Relaxed structures from a DFT study of an O vacancy holding one H in amorphous In-Ga-Zn oxide (In:Ga:Zn = 2:1:1)

They can include metastable forms and reference structures, such as a clean host or a free molecule. Learned potentials proposed many of the starting structures, and made any amorphous part.

A periodic cell (Ga18HIn36O98Zn18, charge +1), relaxed in r2SCAN:
171
Lattice="13.1053 0 0 0 13.1053 0 0 0 13.1053" pbc="T T T"
O 4.83 11.421 0.129
O 2.468 5.713 0.245
O 2.171 2.161 0.252
O 9.012 4.376 0.415
In 11.139 4.66 0.45
O 10.531 6.793 0.386
Zn 11.776 11.544 0.439
O 6.506 0.53 0.501
O 12.348 1.185 0.515
In 2.72 11.105 0.494
In 8.566 0.005 0.613
Ga 1.018 0.737 0.663
In 4.508 5.606 0.756
In 8.175 6.354 0.803
Ga 8.919 9.897 0.878
In 5.744 2.422 1.048
O 7.791 8.417 1.029
O 1.818 9.342 1.236
In 1.056 6.955 1.298
O 12.789 5.387 1.529
O 4.834 8.559 1.54
O 10.316 12.409 1.522
O 6.317 5.8 1.792
O 8.946 1.597 2.007
In 5.419 12.21 2.043
In 11.013 1.339 2.102
O 12.645 11.21 2.082
O 4.466 1.268 2.301
In 2.682 2.535 2.297
O 1.585 0.372 2.419
O 10.962 3.485 2.353
O 12.659 8.106 2.397
Ga 0.423 9.699 2.41
O 7.017 10.807 2.379
O 3.983 4.248 2.477
In 10.639 7.723 2.523
O 9.824 9.667 2.492
O 3.553 11.204 2.479
O 6.905 3.079 2.585
In 8.897 3.853 2.584
O 9.263 6.087 2.745
O 2.432 7.091 2.842
In 6.545 8.771 2.771
O 0.684 2.862 2.915
In 3.257 8.993 2.921
In 10.928 11.355 3.324
In 12.644 4.458 3.36
Zn 7.701 1.383 3.501
O 6.364 0.076 3.689
In 5.937 4.62 3.651
Zn 3.126 5.561 3.665
Zn 2.346 12.055 3.753
O 11.611 0.476 3.899
O 1.496 9.908 3.96
In 0.484 1.149 4.147
Zn 7.631 11.591 4.084
Ga 4.747 1.212 4.24
O 4.8 9.092 4.316
O 2.922 2.104 4.404
O 6.946 7.536 4.365
O 7.916 4.541 4.587
O 10.357 7.861 4.693
O 9.418 11.799 4.66
O 4.712 5.812 4.779
O 8.892 1.85 4.912
In 8.668 6.517 4.854
O 3.991 12.717 4.899
O 1.778 4.987 4.997
O 11.687 5.061 5.041
O 11.968 10.443 5.045
O 5.663 2.591 5.155
Zn 10.071 0.417 5.284
Ga 5.171 7.528 5.333
O 1.186 12.638 5.299
Ga 0.38 9.393 5.366
Zn 4.8 10.834 5.391
O 6.684 10.724 5.512
Ga 2.109 3.248 5.602
O 0.409 7.532 5.627
O 0.352 2.592 5.74
Zn 10.379 9.565 5.76
Ga 1.906 6.45 6.148
O 3.21 7.712 6.146
In 7.776 3.031 6.15
In 11.576 6.85 6.243
In 12.074 3.794 6.655
O 9.545 6.34 6.815
O 3.555 10.857 6.831
In 2.905 12.829 6.755
In 12.887 12.145 6.887
O 11.038 0.177 6.965
Zn 4.912 2.403 7.03
O 5.899 7.386 6.992
O 0.757 10.206 7.005
O 2.997 2.888 7.119
Ga 7.548 10.752 7.067
O 10.018 3.397 7.212
O 9.293 10.147 7.207
O 11.268 8.563 7.41
In 2.571 9.168 7.512
O 6.808 2.011 7.72
O 7.493 4.598 7.713
O 2.096 5.432 7.84
Zn 5.846 5.705 7.813
O 7.967 12.402 7.787
O 1.178 0.352 7.876
O 12.3 5.533 7.889
O 4.483 0.544 7.965
Ga 9.257 4.99 8.009
Zn 10.617 1.778 8.1
Zn 6.417 0.232 8.371
O 4.956 4.077 8.415
O 1.001 7.951 8.407
In 9.974 12.001 8.427
Zn 5.485 8.531 8.463
O 6.769 9.9 8.48
O 12.38 2.772 8.596
Ga 3.093 3.988 8.674
In 9.572 8.571 8.741
Ga 0.74 6.226 8.832
In 12.618 9.352 8.836
O 12.054 11.426 8.774
Ga 0.744 1.697 9.047
Zn 6.656 3.359 9.135
O 3.789 9.148 9.182
H 8.278 7.567 9.321
Zn 3.422 0.623 9.602
O 9.997 0.817 9.612
O 5.57 6.761 9.628
O 2.32 2.48 9.683
O 9.765 4.937 9.766
In 11.707 4.334 9.938
O 9.274 10.583 9.896
O 2.473 12.04 9.944
O 11.211 8.323 10.123
Ga 3.602 10.637 10.206
In 7.23 10.782 10.297
O 0.265 5.41 10.405
O 7.181 13.072 10.432
O 3.283 4.726 10.532
O 5.228 11.38 10.503
O 0.084 0.943 10.579
Ga 8.489 1.26 10.627
O 7.72 2.924 10.624
Ga 4.033 6.441 10.645
O 0.621 9.894 10.605
O 2.389 7.197 10.655
In 0.45 11.982 10.703
Ga 6.659 7.204 11.094
O 4.345 1.275 11.164
O 6.647 9.026 11.368
Zn 8.659 4.394 11.46
Ga 1.645 8.655 11.464
Zn 10.071 10.999 11.547
In 11.44 1.244 11.683
In 3.26 2.928 11.734
Zn 1.572 5.678 11.711
O 11.634 12.127 11.737
O 11.377 3.463 11.81
O 7.879 6.15 11.816
In 5.558 12.924 11.85
O 3.161 9.735 11.898
In 11.457 8.051 12.12
O 9.416 1.128 12.21
O 5.006 6.962 12.182
O 0.399 7.688 12.483
O 8.35 11.221 12.743
In 5.147 9.227 12.764
O 1.303 12.305 12.768
O 4.863 3.715 12.875
O 10.608 9.753 12.97

A periodic cell (Ga18HIn36O98Zn18, charge +1), relaxed in HSE06:
171
Lattice="13.1053 0 0 0 13.1053 0 0 0 13.1053" pbc="T T T"
O 4.819 11.434 0.135
O 2.463 5.712 0.234
O 2.169 2.176 0.277
O 9.017 4.395 0.395
In 11.136 4.666 0.425
O 10.546 6.792 0.364
O 6.512 0.52 0.501
O 12.352 1.202 0.535
In 2.723 11.108 0.509
Zn 11.749 11.52 0.46
In 8.575 0.011 0.608
Ga 1.021 0.753 0.694
In 4.494 5.573 0.731
In 8.185 6.362 0.784
Ga 8.943 9.884 0.87
O 7.817 8.411 1.042
In 5.733 2.393 1.054
O 1.821 9.364 1.246
In 1.056 6.942 1.291
O 12.786 5.375 1.504
O 4.842 8.607 1.537
O 10.314 12.421 1.537
O 6.31 5.814 1.743
O 8.943 1.605 1.997
In 5.418 12.192 2.047
In 11.003 1.335 2.105
O 12.631 11.189 2.097
O 4.454 1.275 2.303
In 2.685 2.551 2.318
O 10.947 3.484 2.321
O 12.658 8.093 2.374
Ga 0.421 9.686 2.418
O 6.99 10.797 2.408
O 1.568 0.395 2.45
In 8.888 3.854 2.537
O 3.98 4.266 2.467
In 10.643 7.723 2.521
O 9.847 9.661 2.479
O 3.548 11.216 2.484
O 6.896 3.097 2.557
O 9.271 6.085 2.719
O 2.439 7.1 2.813
In 6.546 8.771 2.758
In 3.256 8.998 2.915
O 0.704 2.888 2.961
In 12.607 4.449 3.319
In 10.921 11.346 3.329
Zn 7.693 1.4 3.494
In 5.952 4.677 3.581
O 6.356 0.085 3.664
Zn 3.126 5.58 3.67
Zn 2.341 12.077 3.757
O 11.614 0.514 3.898
O 1.491 9.892 3.962
Zn 7.612 11.597 4.103
In 0.476 1.167 4.17
Ga 4.746 1.209 4.237
O 6.964 7.548 4.348
O 4.79 9.08 4.313
O 2.941 2.121 4.412
O 7.9 4.542 4.543
O 9.411 11.834 4.624
O 4.74 5.832 4.738
O 10.357 7.831 4.68
In 8.67 6.502 4.825
O 8.86 1.848 4.928
O 3.983 12.723 4.906
O 1.831 4.997 5.033
O 11.741 5.049 5.03
O 11.949 10.391 5.009
O 5.664 2.564 5.17
Zn 10.075 0.433 5.278
Ga 5.188 7.53 5.326
O 1.17 12.654 5.318
Ga 0.372 9.388 5.364
Zn 4.787 10.822 5.395
O 6.673 10.736 5.536
Ga 2.123 3.255 5.61
O 0.41 7.531 5.655
O 0.377 2.589 5.769
Zn 10.393 9.523 5.78
In 7.708 3.028 6.109
Ga 1.911 6.452 6.177
In 11.575 6.832 6.23
O 3.208 7.713 6.176
In 12.097 3.793 6.653
O 9.557 6.282 6.756
O 3.523 10.854 6.818
In 2.901 12.82 6.751
In 12.9 12.16 6.925
O 11.047 0.166 6.959
Zn 4.896 2.393 7.042
O 5.89 7.377 6.989
O 0.738 10.208 6.999
O 3 2.908 7.137
Ga 7.55 10.728 7.078
O 10.072 3.383 7.204
O 9.297 10.14 7.209
O 11.259 8.527 7.426
In 2.549 9.173 7.512
O 6.794 2.005 7.71
O 7.508 4.572 7.682
Zn 5.871 5.701 7.825
O 7.955 12.371 7.807
O 1.197 0.348 7.897
O 2.093 5.444 7.874
O 12.309 5.528 7.868
O 4.467 0.528 7.966
Ga 9.279 4.953 7.969
Zn 10.642 1.766 8.102
Zn 6.415 0.229 8.356
O 4.958 4.088 8.441
O 0.99 7.966 8.433
In 9.966 12 8.416
Zn 5.465 8.521 8.459
O 6.763 9.88 8.485
O 12.402 2.774 8.611
Ga 3.095 3.995 8.69
Ga 0.716 6.237 8.828
In 9.586 8.592 8.766
In 12.61 9.361 8.835
O 12.023 11.408 8.75
Ga 0.751 1.691 9.065
Zn 6.67 3.345 9.12
O 3.775 9.176 9.166
H 8.296 7.561 9.264
Zn 3.423 0.624 9.61
O 9.978 0.8 9.589
O 5.563 6.767 9.643
O 2.321 2.481 9.701
O 9.778 4.921 9.732
In 11.71 4.32 9.935
O 9.256 10.594 9.9
O 2.476 12.047 9.983
O 11.211 8.371 10.145
Ga 3.603 10.644 10.212
In 7.218 10.776 10.28
O 0.222 5.45 10.407
O 5.232 11.369 10.526
O 7.18 13.064 10.452
O 0.074 0.925 10.582
Ga 8.496 1.248 10.622
O 7.735 2.913 10.614
O 3.271 4.718 10.559
O 0.63 9.91 10.599
Ga 4.029 6.429 10.654
O 2.4 7.207 10.662
In 0.476 11.984 10.765
Ga 6.633 7.214 11.117
O 4.337 1.258 11.187
Zn 8.648 4.412 11.425
O 6.632 9.033 11.386
Ga 1.647 8.663 11.454
Zn 10.077 11.005 11.542
In 11.458 1.24 11.711
In 3.26 2.909 11.748
Zn 1.567 5.688 11.693
O 11.395 3.458 11.807
O 7.876 6.167 11.805
O 11.651 12.126 11.758
O 3.16 9.742 11.902
In 5.561 12.92 11.855
In 11.476 8.055 12.124
O 9.435 1.106 12.198
O 4.994 6.954 12.189
O 0.409 7.713 12.49
In 5.128 9.247 12.76
O 8.375 11.224 12.776
O 1.326 12.326 12.802
O 4.859 3.683 12.885
O 10.619 9.749 12.959

A periodic cell (Ga18HIn36O98Zn18, charge -1), relaxed in r2SCAN:
171
Lattice="13.1053 0 0 0 13.1053 0 0 0 13.1053" pbc="T T T"
O 4.91 11.322 0.089
O 2.189 2.12 0.2
O 2.361 5.579 0.278
In 2.823 10.998 0.416
Zn 11.886 11.836 0.382
In 8.513 12.968 0.355
O 12.362 0.935 0.492
O 8.907 4.292 0.537
O 6.433 0.46 0.602
Ga 1.087 0.684 0.638
In 11.043 4.65 0.626
O 10.336 6.742 0.65
Ga 8.985 9.676 0.706
In 4.435 5.577 0.821
In 8.074 6.275 0.917
O 7.644 8.36 0.998
In 5.801 2.387 1.085
O 1.808 9.338 1.2
In 0.994 6.925 1.284
O 10.252 12.334 1.379
O 4.812 8.578 1.618
O 12.645 5.469 1.743
O 8.81 1.446 1.886
O 6.225 5.783 1.928
In 10.868 1.288 1.963
O 12.588 11.23 2.03
In 5.414 12.169 2.053
In 2.645 2.578 2.249
O 4.405 1.314 2.293
Ga 0.39 9.732 2.321
O 1.572 0.347 2.402
O 10.899 3.394 2.448
O 12.645 8.142 2.405
O 9.768 9.573 2.407
O 3.532 11.21 2.437
O 3.903 4.268 2.54
In 10.633 7.642 2.592
O 0.621 2.853 2.744
O 6.89 3.063 2.664
O 6.865 10.78 2.654
In 8.859 3.819 2.769
O 2.408 7.124 2.803
In 6.535 8.742 2.812
O 9.161 6.013 2.917
In 3.226 9.025 2.935
In 10.801 11.298 3.192
Zn 7.685 1.273 3.426
In 12.625 4.38 3.502
In 5.828 4.536 3.747
Zn 3.073 5.623 3.68
Zn 2.264 12.044 3.69
O 6.26 0.107 3.754
O 11.546 0.467 3.769
O 1.459 9.979 3.905
In 0.404 1.169 4.03
Ga 4.648 1.218 4.202
Zn 7.504 11.619 4.273
O 2.79 2.104 4.378
O 4.747 9.147 4.388
O 6.916 7.65 4.506
O 9.354 11.867 4.568
O 7.782 4.57 4.737
O 10.263 7.893 4.742
O 8.899 1.934 4.773
O 4.646 5.85 4.809
O 3.869 12.713 4.847
O 1.678 5.036 4.958
In 8.583 6.526 4.962
O 11.91 10.459 4.955
O 5.506 2.64 5.098
O 11.562 5.09 5.091
Zn 10.096 0.473 5.173
Ga 0.335 9.435 5.296
O 1.061 12.69 5.265
Ga 5.092 7.557 5.385
Zn 4.69 10.865 5.39
O 0.199 2.742 5.511
Ga 2.004 3.281 5.556
O 0.338 7.583 5.589
Zn 10.339 9.64 5.737
O 6.53 11.088 5.868
Ga 1.833 6.505 6.12
O 3.133 7.774 6.112
In 7.878 3.04 6.187
In 11.502 6.902 6.259
In 12.05 3.875 6.743
In 2.78 12.864 6.682
O 10.937 0.231 6.93
Zn 4.82 2.504 6.929
O 3.47 10.916 6.863
In 12.806 12.19 6.856
O 9.455 6.399 6.963
O 5.809 7.355 7.044
O 0.711 10.215 6.954
O 2.849 2.913 7.094
O 9.307 10.402 7.143
O 9.947 3.41 7.183
Ga 7.497 10.718 7.309
O 11.157 8.633 7.402
In 2.55 9.195 7.541
O 6.804 1.955 7.602
O 4.386 0.632 7.805
O 7.481 4.561 7.818
O 2.137 5.465 7.768
O 12.296 5.674 7.833
O 1.149 0.32 7.906
Zn 5.848 5.665 7.852
Zn 6.22 0.157 7.961
Ga 9.258 4.961 8.101
Zn 10.68 1.865 8.158
O 4.932 4.002 8.341
O 7.722 12.255 8.335
O 0.993 7.931 8.398
O 12.417 2.729 8.464
In 9.957 12.105 8.468
Zn 5.595 8.494 8.564
O 7.249 9.469 8.637
Ga 3.07 4.01 8.665
In 9.473 8.775 8.733
In 12.63 9.384 8.747
O 12.027 11.455 8.709
Ga 0.755 6.171 8.781
Ga 0.752 1.759 9.011
Zn 6.64 3.236 9.104
O 3.912 9.196 9.11
Zn 3.47 0.671 9.541
O 9.979 0.862 9.608
O 2.369 2.468 9.661
O 5.695 6.703 9.688
H 8.458 7.425 9.699
O 9.693 4.707 9.844
O 9.38 10.662 9.921
O 2.646 12.063 9.978
O 0.505 5.112 10.245
O 11.161 8.675 10.152
Ga 3.775 10.639 10.213
O 5.412 11.45 10.34
O 0.786 9.908 10.442
O 3.417 4.702 10.519
O 0.173 0.956 10.566
O 2.503 7.167 10.607
In 7.439 10.842 10.597
Ga 8.563 1.281 10.735
O 7.602 2.833 10.681
In 11.556 5.094 10.669
Ga 4.174 6.416 10.743
In 0.623 11.999 10.678
Ga 7.146 7.241 10.776
O 4.463 1.312 11.075
Zn 10.786 10.425 11.201
O 7.498 12.966 11.153
O 6.689 8.951 11.297
Ga 1.705 8.626 11.384
In 11.556 1.341 11.63
Zn 8.529 4.29 11.579
O 11.796 12.006 11.622
In 3.312 2.917 11.714
Zn 1.632 5.672 11.655
O 3.272 9.674 11.835
O 7.765 6.033 11.927
In 5.525 12.898 11.878
O 11.509 3.474 12.026
In 11.382 7.589 12.05
O 9.597 1.244 12.28
O 4.904 6.917 12.347
O 0.453 7.657 12.413
O 1.433 12.275 12.737
In 5.308 8.996 12.812
O 10.53 9.377 12.794
O 8.139 10.992 12.829
O 4.845 3.675 12.962

A periodic cell (Ga18HIn36O98Zn18, charge -1), relaxed in HSE06:
171
Lattice="13.1053 0 0 0 13.1053 0 0 0 13.1053" pbc="T T T"
O 4.883 11.351 0.099
O 2.171 2.142 0.218
O 2.371 5.589 0.265
In 2.818 11.017 0.443
Zn 11.873 11.855 0.409
In 8.525 12.992 0.378
O 12.357 0.95 0.513
O 8.916 4.314 0.501
O 6.443 0.457 0.607
In 11.046 4.67 0.609
Ga 1.081 0.704 0.67
O 10.355 6.746 0.661
Ga 8.984 9.675 0.707
In 4.436 5.54 0.805
In 8.072 6.28 0.899
O 7.685 8.344 1.04
In 5.762 2.358 1.091
O 1.813 9.363 1.209
In 1 6.911 1.277
O 10.25 12.36 1.412
O 4.824 8.614 1.611
O 12.677 5.432 1.704
O 8.828 1.478 1.901
O 6.224 5.754 1.896
In 10.877 1.292 2.001
O 12.569 11.198 2.037
In 5.428 12.135 2.05
O 4.37 1.316 2.283
In 2.628 2.593 2.266
Ga 0.386 9.71 2.328
O 1.547 0.342 2.426
O 10.881 3.407 2.418
O 12.645 8.118 2.382
O 9.791 9.577 2.391
O 3.891 4.269 2.532
O 3.539 11.21 2.451
O 6.877 3.06 2.63
In 10.625 7.653 2.583
In 8.833 3.82 2.671
O 6.86 10.763 2.679
O 0.611 2.844 2.773
O 2.416 7.134 2.78
In 6.537 8.736 2.803
O 9.155 5.992 2.889
In 3.228 9.026 2.926
In 10.799 11.278 3.198
Zn 7.674 1.3 3.441
In 12.592 4.37 3.46
O 6.25 0.105 3.719
In 5.824 4.515 3.733
Zn 3.084 5.642 3.677
Zn 2.261 12.041 3.7
O 11.561 0.488 3.788
O 1.454 9.961 3.906
In 0.415 1.169 4.067
Ga 4.629 1.206 4.18
Zn 7.494 11.619 4.292
O 2.766 2.095 4.376
O 4.736 9.126 4.386
O 6.929 7.647 4.489
O 9.356 11.843 4.561
O 7.78 4.542 4.705
O 10.259 7.859 4.718
O 8.869 1.862 4.83
O 4.674 5.858 4.78
In 8.581 6.496 4.917
O 11.89 10.389 4.918
O 3.866 12.715 4.853
O 5.464 2.641 5.05
O 1.72 5.037 4.969
O 11.609 5.07 5.077
Zn 10.105 0.433 5.188
Ga 0.328 9.426 5.297
O 1.055 12.686 5.297
Ga 5.112 7.551 5.377
Zn 4.687 10.844 5.398
O 0.224 2.726 5.545
Ga 2.013 3.283 5.56
O 0.341 7.578 5.614
Zn 10.34 9.602 5.754
O 6.521 11.086 5.889
Ga 1.836 6.495 6.13
O 3.133 7.76 6.139
In 7.931 3.062 6.187
In 11.497 6.886 6.235
In 12.066 3.865 6.733
In 2.793 12.854 6.683
O 3.434 10.9 6.841
O 10.964 0.208 6.938
Zn 4.827 2.535 6.904
O 9.471 6.339 6.885
In 12.835 12.2 6.908
O 5.811 7.372 7.043
O 0.691 10.204 6.956
O 2.872 2.934 7.092
O 9.969 3.399 7.185
O 9.296 10.363 7.162
Ga 7.497 10.726 7.328
O 11.137 8.589 7.421
O 6.783 2 7.548
In 2.532 9.185 7.541
O 4.391 0.622 7.797
O 7.507 4.573 7.814
O 2.123 5.463 7.782
O 12.298 5.664 7.798
Zn 6.246 0.191 7.883
O 1.181 0.312 7.928
Zn 5.878 5.685 7.862
Ga 9.287 4.962 8.082
Zn 10.71 1.848 8.157
O 4.938 4.031 8.346
O 7.759 12.306 8.257
O 12.44 2.713 8.443
O 0.985 7.936 8.431
In 9.95 12.104 8.46
Zn 5.58 8.514 8.557
Ga 3.078 4.015 8.666
In 12.62 9.38 8.745
O 7.214 9.52 8.682
O 11.993 11.426 8.691
Ga 0.728 6.168 8.765
In 9.48 8.812 8.768
Ga 0.759 1.751 9.024
Zn 6.652 3.243 9.079
O 3.894 9.229 9.1
Zn 3.488 0.675 9.536
O 9.97 0.853 9.59
O 2.37 2.472 9.665
O 5.691 6.73 9.7
H 8.452 7.466 9.675
O 9.716 4.752 9.825
O 9.358 10.687 9.935
O 2.652 12.077 10.016
O 0.475 5.144 10.245
O 11.165 8.701 10.158
Ga 3.772 10.65 10.222
O 0.79 9.927 10.441
O 5.415 11.43 10.388
O 3.41 4.695 10.529
O 0.154 0.946 10.567
O 7.634 2.828 10.645
O 2.522 7.185 10.624
Ga 8.569 1.261 10.725
In 11.546 5.126 10.701
Ga 4.173 6.402 10.746
In 7.436 10.834 10.653
In 0.65 12.006 10.739
Ga 7.13 7.267 10.791
O 4.444 1.299 11.102
O 7.481 12.965 11.139
Zn 10.793 10.444 11.198
Ga 1.697 8.636 11.376
O 6.688 8.956 11.362
Zn 8.528 4.309 11.537
Zn 1.624 5.699 11.644
O 11.823 12 11.646
In 11.568 1.358 11.658
In 3.302 2.906 11.72
O 3.264 9.685 11.847
O 7.78 6.055 11.909
In 5.528 12.902 11.887
O 11.5 3.482 12.022
In 11.383 7.603 12.058
O 9.606 1.212 12.262
O 4.902 6.899 12.35
O 0.458 7.675 12.42
In 5.222 8.982 12.787
O 10.503 9.37 12.771
O 1.447 12.3 12.771
O 8.149 11.02 12.86
O 4.837 3.647 12.96

A periodic cell (Ga18HIn36O98Zn18, charge +1), relaxed in r2SCAN:
171
Lattice="13.1053 0 0 0 13.1053 0 0 0 13.1053" pbc="T T T"
O 4.849 11.404 0.075
O 2.219 2.159 0.244
O 2.528 5.729 0.268
O 9.014 4.383 0.421
In 2.731 11.091 0.446
Zn 11.825 11.582 0.444
In 8.59 0.01 0.516
In 11.148 4.662 0.477
O 10.545 6.796 0.452
O 6.498 0.496 0.575
O 12.404 1.236 0.55
Ga 1.06 0.744 0.665
In 4.562 5.618 0.767
In 8.213 6.354 0.81
Ga 9.005 9.844 0.894
O 7.796 8.417 0.998
In 5.779 2.407 1.068
O 1.824 9.352 1.225
In 1.1 6.952 1.333
O 12.808 5.402 1.55
O 4.821 8.529 1.529
O 10.345 12.434 1.483
O 6.345 5.855 1.831
O 8.935 1.603 1.958
In 5.412 12.218 2.034
In 10.997 1.337 2.085
O 12.646 11.236 2.109
O 4.445 1.296 2.296
In 2.696 2.572 2.294
O 1.597 0.397 2.425
O 10.966 3.492 2.368
O 12.673 8.123 2.383
Ga 0.426 9.721 2.392
O 3.545 11.217 2.433
O 3.993 4.281 2.489
O 9.831 9.639 2.534
O 6.907 10.766 2.454
O 6.911 3.082 2.609
In 8.897 3.836 2.619
In 10.669 7.701 2.59
In 6.544 8.715 2.745
O 9.27 6.086 2.783
O 0.719 2.913 2.921
O 2.42 7.137 2.904
In 3.266 9.028 2.915
In 10.892 11.374 3.32
In 12.642 4.474 3.382
Zn 7.766 1.289 3.463
O 6.323 0.115 3.7
In 5.924 4.619 3.656
Zn 3.125 5.586 3.671
Zn 2.311 12.066 3.704
O 11.626 0.522 3.894
O 1.493 9.943 3.951
In 0.486 1.186 4.128
Zn 7.549 11.579 4.103
Ga 4.734 1.22 4.224
O 4.796 9.118 4.335
O 2.911 2.124 4.42
O 6.969 7.608 4.422
O 9.316 12.073 4.426
O 7.876 4.567 4.603
O 8.917 1.935 4.849
O 4.712 5.842 4.773
O 10.363 7.857 4.751
In 8.664 6.514 4.878
O 3.939 12.719 4.856
O 1.771 5.035 5.006
O 11.913 10.444 5.033
O 5.621 2.628 5.149
O 11.703 5.086 5.066
Zn 10.114 0.505 5.269
Ga 5.168 7.544 5.34
Ga 0.348 9.425 5.332
O 1.132 12.647 5.277
Zn 4.714 10.852 5.368
Ga 2.078 3.288 5.586
O 6.591 10.928 5.641
O 0.33 2.621 5.722
O 0.401 7.571 5.658
Zn 10.4 9.506 5.875
In 7.714 3.007 6.096
Ga 1.915 6.49 6.163
O 3.216 7.761 6.186
In 11.582 6.858 6.298
In 12.068 3.808 6.677
In 2.808 12.861 6.687
O 9.56 6.245 6.806
O 3.51 10.907 6.85
In 12.841 12.159 6.885
O 11.001 0.17 6.979
Zn 4.84 2.471 6.985
O 5.894 7.322 6.998
O 0.683 10.225 6.984
O 9.372 10.595 6.995
O 2.931 2.953 7.123
Ga 7.588 10.751 7.078
O 10.034 3.349 7.215
O 11.131 8.535 7.524
In 2.492 9.231 7.505
O 6.781 1.901 7.646
O 7.482 4.503 7.709
Zn 5.87 5.639 7.824
O 1.129 0.373 7.872
O 4.336 0.62 7.878
O 2.144 5.502 7.865
O 12.336 5.551 7.922
Ga 9.245 4.9 7.995
Zn 6.159 0.136 8.093
Zn 10.636 1.761 8.134
O 7.61 12.118 8.332
O 4.959 4.018 8.413
O 0.977 8.002 8.439
Zn 5.287 8.394 8.434
O 6.917 9.533 8.407
H 7.579 8.798 8.488
In 10.015 11.952 8.51
O 12.37 2.79 8.621
Ga 3.083 4.01 8.691
O 12.106 11.434 8.83
Ga 0.786 6.268 8.872
In 12.538 9.335 8.886
Ga 0.74 1.724 9.052
Zn 6.653 3.226 9.101
In 9.613 7.982 9.093
O 3.759 9.208 9.153
Zn 3.385 0.642 9.597
O 9.947 0.756 9.579
O 5.597 6.731 9.632
O 2.326 2.488 9.69
O 9.768 4.969 9.756
In 11.732 4.402 9.946
O 9.347 10.509 9.93
O 2.47 12.054 9.965
O 11.409 8.017 10.209
Ga 3.661 10.697 10.19
In 7.308 10.886 10.226
O 5.283 11.519 10.29
O 0.366 5.351 10.398
O 3.335 4.71 10.546
O 0.111 0.954 10.589
O 7.744 2.902 10.598
O 2.446 7.192 10.63
Ga 8.549 1.259 10.696
Ga 4.08 6.408 10.685
O 0.578 9.878 10.659
In 0.43 11.977 10.685
O 7.44 12.949 10.973
O 4.415 1.298 11.1
Ga 6.712 7.252 11.071
O 6.608 9.093 11.264
Ga 1.691 8.657 11.423
Zn 8.648 4.393 11.462
Zn 10.084 10.991 11.591
In 11.525 1.302 11.733
In 3.314 2.926 11.737
O 11.635 12.161 11.747
O 11.437 3.524 11.82
Zn 1.593 5.713 11.753
O 7.92 6.181 11.806
O 3.21 9.746 11.854
In 5.567 12.927 11.859
O 5.071 6.972 12.186
In 11.569 8.027 12.232
O 9.529 1.281 12.264
O 0.509 7.634 12.491
In 5.201 9.22 12.769
O 8.425 11.161 12.835
O 1.304 12.308 12.769
O 4.91 3.715 12.896
O 10.704 9.739 12.996
